Relaxed point defects in HoTiO3Cl (C2/m)

Each is one defect in a periodic cell, named by the atoms that it adds and removes. Nearby atoms may have rearranged, and its site needn't be the most stable one. Unless it was free, the lattice is the bulk crystal's, which may come from another functional.

One O vacancy (Cl12Ho12O35Ti12), relaxed in r2SCAN:
71
Lattice="-2.8325 3.8728 9.3394 9.7596 3.8728 0.0255 -7.7123 13.5548 9.3266" pbc="T T T"
Cl 3.496 1.955 0.885
Cl 8.376 3.876 0.901
Ho 1.552 3.842 1.916
Ho 6.468 5.801 1.928
O 0.762 1.859 2.405
O 5.62 3.868 2.353
O 3.028 3.843 3.504
O 7.909 5.758 3.539
Ti -0.064 5.853 4.01
Ti 4.825 7.71 4.024
O 0.405 3.893 4.058
O 5.267 5.803 4.07
Ti 2.081 3.87 5.329
Ti -2.787 5.811 5.318
O 1.626 5.817 5.297
Ti 6.965 5.787 5.35
O 6.517 7.733 5.306
O -3.275 7.772 5.286
Ti 2.113 7.765 5.342
O 1.667 9.691 5.287
O -1.019 5.807 5.83
O -0.966 9.677 5.827
O 3.875 7.75 5.852
O 3.862 11.657 5.869
O 1.292 7.753 7.012
O -3.59 9.68 7.041
O 6.15 9.686 7.013
O 1.281 11.623 7.018
Ho 0.454 5.814 7.42
Ho -4.435 7.746 7.448
Ho 5.331 7.742 7.453
Ho 0.464 9.686 7.45
Cl -1.466 7.734 8.448
Cl 3.415 9.692 8.467
Cl -1.457 11.625 8.458
Cl 3.417 13.552 8.486
Cl -4.208 11.603 10.223
Cl -4.2 7.742 10.256
Cl 0.659 9.667 10.25
Cl 0.684 13.573 10.258
Ho -6.053 13.558 11.172
Ho -1.235 11.623 11.258
Ho 3.611 13.593 11.281
Ho -1.235 15.491 11.264
O -2.07 9.679 11.683
O 2.821 11.626 11.698
O -6.945 11.7 11.736
O -2.076 13.557 11.681
O -4.666 9.722 12.834
O -4.683 13.56 12.833
O 0.226 11.613 12.853
O 0.207 15.549 12.872
Ti -2.918 17.409 13.345
O -2.423 11.626 13.4
O 2.471 13.538 13.413
Ti -2.932 13.566 13.356
Ti 1.975 15.419 13.416
O -2.442 15.489 13.403
Ti -7.795 15.571 13.381
O -6.121 15.461 14.619
O -1.243 17.425 14.636
Ti -5.607 13.552 14.713
Ti -0.736 15.492 14.678
O -8.741 15.443 15.174
O -3.869 17.426 15.17
O -6.448 17.418 16.327
O -1.557 19.357 16.358
Ho -7.277 15.482 16.769
Ho -2.405 17.426 16.771
Cl -9.178 17.427 17.748
Cl -4.301 19.356 17.792
